Relaxed structures: Im-3m Fe(100) on Pm-3m KMgF3(100)

2 cells of Fe(100) on 1 of KMgF3(100), with [011] along [010]; the film is strained by −2.2% and −2.2% in the plane and +2.4% along its normal. The learned potential PET-MAD placed the film on the substrate, for up to three pairs of terminations. DFT then relaxed up to 6 Å on each side of the interface, with the rest of the substrate held and the rest of the film rigid, and the same atoms of each slab alone.

The interface (F15Fe18K5Mg5), relaxed in r2SCAN+rVV10:
43
Lattice="3.95 0 0 0 3.95 0 0 0 44.8" pbc="T T F"
F 1.971 1.975 6.562
K 3.949 3.949 6.637
Mg 1.972 1.975 8.541
F 1.974 0 8.557
F 3.948 1.975 8.556
F 1.973 1.975 10.534
K 3.947 3.946 10.545
F 1.975 0 12.52
F 0 1.975 12.52
Mg 1.975 1.975 12.52
K 0 0 14.494
F 1.975 1.975 14.494
F 1.975 0 16.47
F 0 1.975 16.47
Mg 1.975 1.975 16.47
K 0 0 18.445
F 1.975 1.975 18.445
F 1.975 0.001 20.421
F 0 1.976 20.421
Mg 1.975 1.976 20.419
K 0.001 0.002 22.408
F 1.976 1.977 22.397
F 1.976 0.003 24.358
F 0.001 1.978 24.358
Mg 1.976 1.978 24.365
Fe 1.976 0.004 26.72
Fe 0.001 1.979 26.72
Fe 1.975 1.982 28.129
Fe 0 0.008 28.162
Fe 1.975 0.009 29.632
Fe 0 1.984 29.632
Fe 0 0.009 31.12
Fe 1.975 1.984 31.119
Fe 1.975 0.009 32.584
Fe 0 1.985 32.584
Fe 0 0.009 34.045
Fe 1.975 1.985 34.045
Fe 1.975 0.009 35.507
Fe 0 1.985 35.507
Fe 0 0.009 36.968
Fe 1.975 1.985 36.968
Fe 1.975 0.009 38.43
Fe 0 1.985 38.43

The strained slab of Im-3m Fe(100) alone (Fe18), relaxed in r2SCAN+rVV10:
18
Lattice="3.95 0 0 0 3.95 0 0 0 25.6" pbc="T T F"
Fe 1.972 0.009 6.957
Fe 3.947 1.984 6.957
Fe 3.947 0.009 8.388
Fe 1.972 1.984 8.388
Fe 1.972 0.009 9.868
Fe 3.947 1.984 9.868
Fe 3.947 0.009 11.34
Fe 1.972 1.984 11.34
Fe 1.972 0.009 12.8
Fe 3.947 1.984 12.8
Fe 3.947 0.009 14.262
Fe 1.972 1.984 14.262
Fe 1.972 0.009 15.723
Fe 3.947 1.984 15.723
Fe 3.947 0.009 17.185
Fe 1.972 1.984 17.185
Fe 1.972 0.009 18.646
Fe 3.947 1.984 18.646

The interface (F15Fe18K5Mg5), relaxed in r2SCAN+rVV10:
43
Lattice="3.95 0 0 0 3.95 0 0 0 46.08" pbc="T T F"
F 3.947 1.976 7.014
F 1.966 3.95 7.014
Mg 1.971 1.976 7.123
K 3.947 3.949 9.007
F 1.974 1.975 9.062
F 1.971 0.001 11.035
Mg 1.976 1.976 11.043
F 3.948 1.975 11.035
K 0 0 13.023
F 1.975 1.975 13.023
F 1.975 0 14.998
F 0 1.975 14.998
Mg 1.975 1.975 14.998
K 0 0 16.974
F 1.975 1.975 16.974
F 1.975 0 18.948
F 0 1.975 18.948
Mg 1.975 1.975 18.948
K 0 0.001 20.913
F 1.975 1.976 20.932
F 1.974 0.002 22.891
F 0 1.979 22.891
Mg 1.975 1.977 22.929
K 3.947 0.009 24.746
F 1.98 1.972 24.928
Fe 1.988 1.965 27.364
Fe 0.04 3.893 27.647
Fe 0.022 1.933 28.973
Fe 2.006 3.922 28.973
Fe 2 1.944 30.445
Fe 0.027 3.915 30.449
Fe 0.024 1.942 31.933
Fe 2.001 3.92 31.932
Fe 1.999 1.945 33.403
Fe 0.024 3.92 33.403
Fe 0.024 1.945 34.864
Fe 1.999 3.92 34.864
Fe 1.999 1.945 36.326
Fe 0.024 3.92 36.326
Fe 0.024 1.945 37.787
Fe 1.999 3.92 37.787
Fe 1.999 1.945 39.249
Fe 0.024 3.92 39.249
